Relaxed structures: Cu2ZnBr4

In Cu2ZnBr4, every Br atom was replaced by Cl or I. Each began in the structure of Cu2ZnBr4, and the atoms and the lattice relaxed within its symmetry.

Cu2ZnBr4 (P-42m), relaxed in LDA (VASP):
{"group": "P-42m", "cell": {"a": 5.483, "c": 5.37}, "sites": [["Br", "4n", 0.24, 0.24, 0.7415], ["Cu", "2e", 0, 0.5, 0], ["Zn", "1b", 0.5, 0.5, 0.5]]}

Cu2ZnBr4 (P-42m), relaxed in revTPSS (VASP):
{"group": "P-42m", "cell": {"a": 5.65, "c": 5.484}, "sites": [["Br", "4n", 0.2448, 0.2448, 0.7427], ["Cu", "2e", 0, 0.5, 0], ["Zn", "1b", 0.5, 0.5, 0.5]]}

Cu2ZnBr4 (P-42m), relaxed in OFR2 (VASP):
{"group": "P-42m", "cell": {"a": 5.595, "c": 5.426}, "sites": [["Br", "4n", 0.2437, 0.2437, 0.7428], ["Cu", "2e", 0, 0.5, 0], ["Zn", "1b", 0.5, 0.5, 0.5]]}

Cu2ZnBr4 (P-42m), relaxed in AM05 (SIESTA):
{"group": "P-42m", "cell": {"a": 5.692, "c": 5.522}, "sites": [["Br", "4n", 0.2443, 0.2443, 0.7437], ["Cu", "2e", 0, 0.5, 0], ["Zn", "1b", 0.5, 0.5, 0.5]]}

Cu2ZnCl4 (P-42m), relaxed in revTPSS (VASP):
{"group": "P-42m", "cell": {"a": 5.36, "c": 5.232}, "sites": [["Cl", "4n", 0.2488, 0.2488, 0.7437], ["Cu", "2e", 0, 0.5, 0], ["Zn", "1b", 0.5, 0.5, 0.5]]}

Cu2ZnCl4 (P-42m), relaxed in OFR2 (VASP):
{"group": "P-42m", "cell": {"a": 5.292, "c": 5.144}, "sites": [["Cl", "4n", 0.2456, 0.2456, 0.7417], ["Cu", "2e", 0, 0.5, 0], ["Zn", "1b", 0.5, 0.5, 0.5]]}

Cu2ZnCl4 (P-42m), relaxed in AM05 (SIESTA):
{"group": "P-42m", "cell": {"a": 5.398, "c": 5.228}, "sites": [["Cl", "4n", 0.2482, 0.2482, 0.7449], ["Cu", "2e", 0, 0.5, 0], ["Zn", "1b", 0.5, 0.5, 0.5]]}

Cu2ZnI4 (P-42m), relaxed in revTPSS (VASP):
{"group": "P-42m", "cell": {"a": 6.017, "c": 5.896}, "sites": [["Cu", "2e", 0, 0.5, 0], ["I", "4n", 0.2426, 0.2426, 0.747], ["Zn", "1b", 0.5, 0.5, 0.5]]}

Cu2ZnI4 (P-42m), relaxed in OFR2 (VASP):
{"group": "P-42m", "cell": {"a": 5.969, "c": 5.845}, "sites": [["Cu", "2e", 0, 0.5, 0], ["I", "4n", 0.2417, 0.2417, 0.7465], ["Zn", "1b", 0.5, 0.5, 0.5]]}

Cu2ZnI4 (P-42m), relaxed in AM05 (SIESTA):
{"group": "P-42m", "cell": {"a": 6.104, "c": 5.949}, "sites": [["Cu", "2e", 0, 0.5, 0], ["I", "4n", 0.2428, 0.2428, 0.7473], ["Zn", "1b", 0.5, 0.5, 0.5]]}

Cu2ZnCl4 (P-42m), held on the lattice of Cu2ZnBr4, relaxed in HSE06 (our DFT code):
{"group": "P-42m", "cell": {"a": 5.762, "c": 5.561}, "sites": [["Cl", "4n", 0.2739, 0.2739, 0.7581], ["Cu", "2e", 0, 0.5, 0], ["Zn", "1b", 0.5, 0.5, 0.5]]}

Cu2ZnCl4 (P-42m), held on the lattice of Cu2ZnBr4, relaxed in PBEsol (our DFT code):
{"group": "P-42m", "cell": {"a": 5.588, "c": 5.445}, "sites": [["Cl", "4n", 0.2685, 0.2685, 0.7638], ["Cu", "2e", 0, 0.5, 0], ["Zn", "1b", 0.5, 0.5, 0.5]]}

Cu2ZnCl4 (P-42m), held on the lattice of Cu2ZnBr4, relaxed in r2SCAN (our DFT code):
{"group": "P-42m", "cell": {"a": 5.659, "c": 5.511}, "sites": [["Cl", "4n", 0.27, 0.27, 0.76], ["Cu", "2e", 0, 0.5, 0], ["Zn", "1b", 0.5, 0.5, 0.5]]}

Cu2ZnCl4 (P-42m), held on the lattice of Cu2ZnBr4, relaxed in LDA (VASP):
{"group": "P-42m", "cell": {"a": 5.483, "c": 5.37}, "sites": [["Cl", "4n", 0.2652, 0.2652, 0.7622], ["Cu", "2e", 0, 0.5, 0], ["Zn", "1b", 0.5, 0.5, 0.5]]}

Cu2ZnCl4 (P-42m), held on the lattice of Cu2ZnBr4, relaxed in revTPSS (VASP):
{"group": "P-42m", "cell": {"a": 5.651, "c": 5.482}, "sites": [["Cl", "4n", 0.2687, 0.2687, 0.7609], ["Cu", "2e", 0, 0.5, 0], ["Zn", "1b", 0.5, 0.5, 0.5]]}

Cu2ZnCl4 (P-42m), held on the lattice of Cu2ZnBr4, relaxed in OFR2 (VASP):
{"group": "P-42m", "cell": {"a": 5.593, "c": 5.43}, "sites": [["Cl", "4n", 0.2669, 0.2669, 0.7599], ["Cu", "2e", 0, 0.5, 0], ["Zn", "1b", 0.5, 0.5, 0.5]]}

Cu2ZnCl4 (P-42m), held on the lattice of Cu2ZnBr4, relaxed in AM05 (SIESTA):
{"group": "P-42m", "cell": {"a": 5.692, "c": 5.521}, "sites": [["Cl", "4n", 0.2681, 0.2681, 0.7617], ["Cu", "2e", 0, 0.5, 0], ["Zn", "1b", 0.5, 0.5, 0.5]]}
